Relaxed surfaces of BiOsTiO6 (R3)

Miller indices refer to the conventional cell with roughly a = 5.3 Å, c = 13.5 Å. A slab's termination, or an adsorbate's site, needn't be the most stable one. Unless it was free, the lattice is the bulk crystal's, which may come from another functional.

A (02-21) slab (10 Bi, 60 O, 10 Os and 10 Ti atoms), relaxed in r2SCAN with the first 30 atoms held:
90
Lattice="9.441 0 0 3.1455 10.487 0 0 0 26.2539" pbc="T T F"
Ti 4.515 1.492 11.306
Ti 6.088 6.736 11.306
O 7.056 4.917 11.588
O 8.629 10.161 11.588
O 2.477 5.213 11.897
O 4.049 10.457 11.897
O 6.303 2.193 12.022
O 7.875 7.436 12.022
Os 7.786 3.354 12.446
Os 9.359 8.598 12.446
O 9.37 4.454 12.782
O 10.943 9.698 12.782
O 3.785 1.38 13.028
O 5.358 6.623 13.028
Bi 4.255 4.42 13.097
Bi 5.828 9.664 13.097
O 8.666 1.797 13.28
O 10.239 7.041 13.28
Ti 9.235 0.056 13.641
Ti 10.808 5.3 13.641
O 2.335 3.482 13.924
O 3.908 8.725 13.924
O 7.197 3.778 14.232
O 8.77 9.021 14.232
O 1.582 0.757 14.357
O 3.154 6 14.357
Os 3.065 1.919 14.781
Os 4.638 7.162 14.781
O 4.649 3.018 15.118
O 6.222 8.262 15.118
O 5.288 1.371 6.972
O 6.861 6.616 6.972
O 8.106 2.03 7.779
O 9.679 7.274 7.778
Os 6.746 0.944 8.019
Os 8.319 6.188 8.019
O 8.842 4.502 8.121
O 10.415 9.745 8.12
Bi 3.562 1.926 8.22
Bi 5.135 7.17 8.22
O 3.833 4.033 8.42
O 5.406 9.276 8.42
Ti 9.511 2.769 9.174
Ti 11.084 8.012 9.174
O 0.683 1.058 9.274
O 5.449 1.496 9.347
O 2.256 6.302 9.274
O 7.022 6.74 9.347
O 1.525 3.692 9.706
O 3.098 8.936 9.705
Os 3.111 4.756 10.053
Os 4.684 10 10.053
O 3.122 0.67 10.316
O 4.695 5.913 10.316
O 8.463 2.878 10.615
O 10.035 8.122 10.614
O 3.968 3.231 10.948
O 5.54 8.475 10.948
Bi 7.495 0.594 10.989
Bi 9.068 5.838 10.989
Bi 8.902 3.061 15.43
O 10.083 5.231 15.384
Bi 10.475 8.305 15.43
O 11.656 10.474 15.384
O 3.909 0.4 15.723
O 5.482 5.644 15.723
Ti 5.996 3.876 16.091
Ti 7.569 9.119 16.091
O 7.055 2.031 16.21
O 8.627 7.274 16.21
O 2.468 2.391 16.578
O 4.041 7.635 16.578
O 7.832 4.544 16.698
O 9.405 9.787 16.698
Os 7.7 0.544 17.22
Os 9.273 5.787 17.22
O 9.284 1.651 17.61
O 10.857 6.894 17.61
O 5.188 3.533 17.681
O 6.76 8.776 17.681
O 10.202 4.315 17.948
O 11.774 9.559 17.948
Bi 4.312 1.644 18.002
Ti 1.348 2.591 18.025
Bi 5.885 6.887 18.002
Ti 2.92 7.834 18.025
O 6.788 1.045 18.64
O 8.361 6.289 18.64
O 2.599 2.149 19.226
O 4.172 7.392 19.226

A (02-21) slab (10 Bi, 60 O, 10 Os and 10 Ti atoms), relaxed in r2SCAN with the first 36 atoms held:
90
Lattice="9.441 0 0 3.1455 10.487 0 0 0 26.1335" pbc="T T F"
O 5.625 1.406 10.89
O 7.198 6.649 10.89
O 1.583 3.628 11.015
O 3.155 8.872 11.015
Os 3.066 4.79 11.439
Os 4.639 10.033 11.439
O 3.077 0.646 11.776
O 4.65 5.89 11.776
O 8.506 2.816 12.022
O 10.079 8.059 12.022
Bi 7.403 0.612 12.091
Bi 8.976 5.856 12.091
O 3.946 3.233 12.273
O 5.519 8.477 12.273
Ti 4.515 1.492 12.635
Ti 6.088 6.736 12.635
O 7.056 4.917 12.918
O 8.629 10.161 12.918
O 2.477 5.213 13.226
O 4.049 10.457 13.226
O 6.303 2.193 13.351
O 7.875 7.436 13.351
Os 7.786 3.354 13.775
Os 9.359 8.598 13.775
O 9.37 4.454 14.112
O 10.943 9.698 14.112
O 3.785 1.38 14.357
Bi 4.255 4.42 14.427
O 5.358 6.623 14.357
Bi 5.828 9.664 14.427
O 8.666 1.797 14.609
O 10.239 7.041 14.609
Ti 9.235 0.056 14.971
Ti 10.808 5.3 14.971
O 2.335 3.482 15.254
O 3.908 8.725 15.254
Bi 8.462 3.14 7.384
Bi 10.035 8.384 7.384
O 6.943 0.016 7.506
O 2.478 0.15 7.465
O 8.515 5.259 7.506
O 4.051 5.394 7.465
O 5.307 2.276 8.05
O 6.88 7.519 8.05
O 10.254 2.906 8.431
Ti 4.915 4.08 8.388
O 11.827 8.149 8.431
Ti 6.488 9.324 8.388
O 6.366 4.931 8.938
O 7.939 10.174 8.938
Bi 2.452 1.649 9.04
Bi 4.025 6.892 9.041
Os 6.258 0.904 9.078
Os 7.831 6.148 9.079
O 7.794 2.197 9.201
O 9.366 7.441 9.201
O 3.821 4.137 9.794
O 5.394 9.38 9.794
O 8.788 4.726 10.047
O 10.36 9.97 10.047
O 0.766 1.063 10.403
Ti 9.438 2.989 10.428
O 2.339 6.306 10.403
Ti 11.011 8.232 10.428
O 7.059 3.77 15.493
O 8.632 9.013 15.493
O 1.552 0.765 15.698
O 3.125 6.008 15.698
Os 3.094 1.926 16.191
Os 4.667 7.169 16.191
O 4.606 3.087 16.508
O 6.179 8.331 16.507
Bi 9.554 2.81 16.85
O 10.032 5.09 16.768
Bi 11.127 8.054 16.85
O 11.605 10.334 16.768
O 3.952 0.372 16.983
O 5.524 5.616 16.983
Ti 6.212 3.953 17.06
Ti 7.784 9.196 17.06
O 2.075 2.445 17.685
O 3.648 7.689 17.685
O 8.007 4.433 17.975
O 9.58 9.677 17.975
O 6.468 2.214 18.125
O 8.04 7.457 18.125
Os 7.503 0.766 18.179
Os 9.076 6.01 18.179
O 8.499 0.907 19.538
O 10.072 6.151 19.537

A (10-11) slab (6 Bi, 36 O, 6 Os and 6 Ti atoms), relaxed in r2SCAN with the first 22 atoms held:
54
Lattice="5.4834 0 0 -0.0013 9.441 0 0 0 27.8709" pbc="T T F"
O 3.926 2.336 11.587
O 1.184 7.056 11.587
O 5.186 4.65 11.817
O 2.444 9.37 11.817
O 1.293 2.477 12
Bi 2.731 4.255 11.953
O 4.034 7.197 12
Bi 5.472 8.976 11.953
Ti 2.734 1.368 12.988
Ti 5.475 6.088 12.988
O 4.26 0.637 13.794
O 1.517 5.358 13.794
O 2.977 3.155 13.959
O 0.234 7.875 13.959
O 1.514 0.798 14.281
O 4.255 5.519 14.281
Os 2.729 4.638 15.171
Os 5.47 9.359 15.171
O 1.181 3.908 16.054
O 3.922 8.629 16.054
O 5.183 1.501 16.284
O 2.44 6.222 16.284
O 0.089 0.436 7.005
O 2.83 5.157 7.005
Bi 0.231 2.434 7.437
Bi 2.973 7.155 7.437
O 2.327 2.587 7.67
O 5.068 7.308 7.67
Ti 2.783 4.115 8.513
Ti 0.041 8.835 8.513
O 4.399 3.818 9.263
O 1.657 8.538 9.263
O 0.232 1.611 9.439
O 2.973 6.331 9.439
O 1.517 4.013 9.879
O 4.258 8.733 9.879
Os 0.002 3.056 10.69
Os 2.743 7.777 10.69
Bi 2.843 1.506 16.204
Bi 0.101 6.227 16.204
O 3.895 3.777 16.492
O 1.153 8.498 16.492
Ti 0.037 3.16 17.322
Ti 2.778 7.88 17.322
O 1.683 2.354 18.13
O 4.424 7.074 18.13
O 2.99 0.272 18.179
O 0.248 4.993 18.179
O 4.471 2.545 18.997
O 1.729 7.266 18.997
Os 2.942 1.727 19.403
Os 0.199 6.447 19.403
O 2.403 1.5 20.978
O 5.145 6.221 20.978

A (01-15) slab (10 Bi, 60 O, 10 Os and 10 Ti atoms), relaxed in r2SCAN with the first 32 atoms held:
90
Lattice="9.4641 0 0 3.129 10.4919 0 0 0 26.1477" pbc="T T F"
Bi 2.926 4.841 11.081
Bi 4.491 10.087 11.081
Ti 6.221 3.852 11.43
Ti 7.786 9.098 11.43
O 8.833 0.449 11.811
O 4.545 3.075 11.761
O 10.397 5.695 11.811
O 6.11 8.321 11.761
O 4.183 0.317 12.008
O 5.747 5.563 12.008
Os 3.134 1.922 12.475
Os 4.699 7.168 12.475
O 2.169 3.553 12.818
O 3.733 8.799 12.818
O 1.719 0.738 13.046
O 7 3.289 13.039
O 3.284 5.984 13.046
O 8.564 8.535 13.039
Bi 6.1 1.024 13.41
Bi 7.665 6.27 13.41
Ti 9.396 0.035 13.759
Ti 10.96 5.281 13.759
O 4.107 1.878 14.14
O 9.284 4.504 14.09
O 5.672 7.124 14.14
O 10.849 9.75 14.09
O 8.921 1.746 14.337
O 10.486 6.992 14.337
Os 7.873 3.351 14.804
Os 9.437 8.597 14.804
O 6.908 4.982 15.147
O 8.472 10.228 15.147
O 5.799 4.443 7.099
O 7.363 9.689 7.099
O 1.926 0.961 7.862
O 3.491 6.207 7.862
Os 4.261 4.637 8.093
Os 5.826 9.883 8.093
O 3.108 3.305 8.227
O 4.672 8.551 8.227
O 6.905 0.508 8.418
Bi 7.463 3.864 8.44
O 8.469 5.754 8.418
Bi 9.028 9.11 8.44
Ti 1.402 2.457 9.203
Ti 2.967 7.703 9.203
O 9.283 1.651 9.424
O 10.847 6.897 9.424
O 5.553 4.334 9.475
O 7.118 9.579 9.475
O 10.425 4.177 9.607
O 11.989 9.423 9.607
Os 7.771 0.58 10.115
Os 9.335 5.826 10.115
O 6.856 2.155 10.608
O 8.42 7.401 10.608
O 2.289 1.878 10.682
O 7.927 4.635 10.695
O 3.853 7.124 10.682
O 9.491 9.881 10.695
Bi 2.116 2.367 15.416
O 2.269 4.671 15.389
Bi 3.681 7.612 15.416
O 3.833 9.917 15.389
O 6.427 2.192 15.461
O 7.992 7.438 15.461
O 3.125 0.481 16.277
Ti 4.868 1.29 16.268
O 4.689 5.727 16.277
Ti 6.432 6.536 16.268
O 8.563 3.414 16.626
O 10.128 8.66 16.626
O 3.881 2.955 16.664
O 5.445 8.201 16.664
Os 3.274 4.782 17.241
Os 4.838 10.028 17.241
O 0.96 1.329 17.546
O 2.524 6.575 17.546
O 5.512 0.642 17.796
O 7.077 5.887 17.796
Ti 9.68 2.94 18.044
O 1.676 3.98 17.974
Ti 11.245 8.186 18.044
O 3.241 9.226 17.974
Bi 6.664 3.835 18.116
Bi 8.228 9.081 18.116
O 4.384 4.648 18.678
O 5.949 9.895 18.677
O 8.387 3.303 19.271
O 9.951 8.549 19.271

A (01-12) slab (4 Bi, 24 O, 4 Os and 4 Ti atoms, net moment 2 μB), relaxed in r2SCAN with the first 15 atoms held:
36
Lattice="5.465 0 0 -0.0036 5.4834 0 0 0 28.7078" pbc="T T F"
O 2.69 0.241 11.465
O 0.076 2.449 11.453
O 1.283 4.264 13.17
Ti 0.204 2.737 13.303
O 3.965 3.929 13.287
Os 2.822 5.477 13.375
O 4.224 1.295 13.641
O 1.591 1.519 13.582
Bi 3.16 2.733 15.067
O 5.434 2.98 15.323
O 2.82 5.188 15.311
O 4.03 1.52 17.029
O 1.248 1.185 17.146
Os 0.105 2.733 17.234
Ti 2.948 5.477 17.161
Bi 3.393 2.751 7.286
O 5.44 3.077 7.607
O 2.906 4.732 7.72
O 3.816 1.692 9.121
O 1.122 1.156 9.386
Ti 2.871 5.382 9.433
Os 0.084 2.773 9.519
O 4.391 4.378 9.843
O 1.496 4.015 9.877
Bi 0.393 0.034 11.294
O 4.297 4.233 17.424
O 1.494 4.034 17.541
Bi 0.514 5.431 19.061
O 2.681 0.282 19.208
O 0.032 2.481 19.185
Ti 0.392 2.652 20.946
O 1.456 4.157 20.861
Os 3.139 0.022 21.057
O 1.526 1.305 21.209
O 4.255 1.363 21.442
O 4.152 4.12 21.412
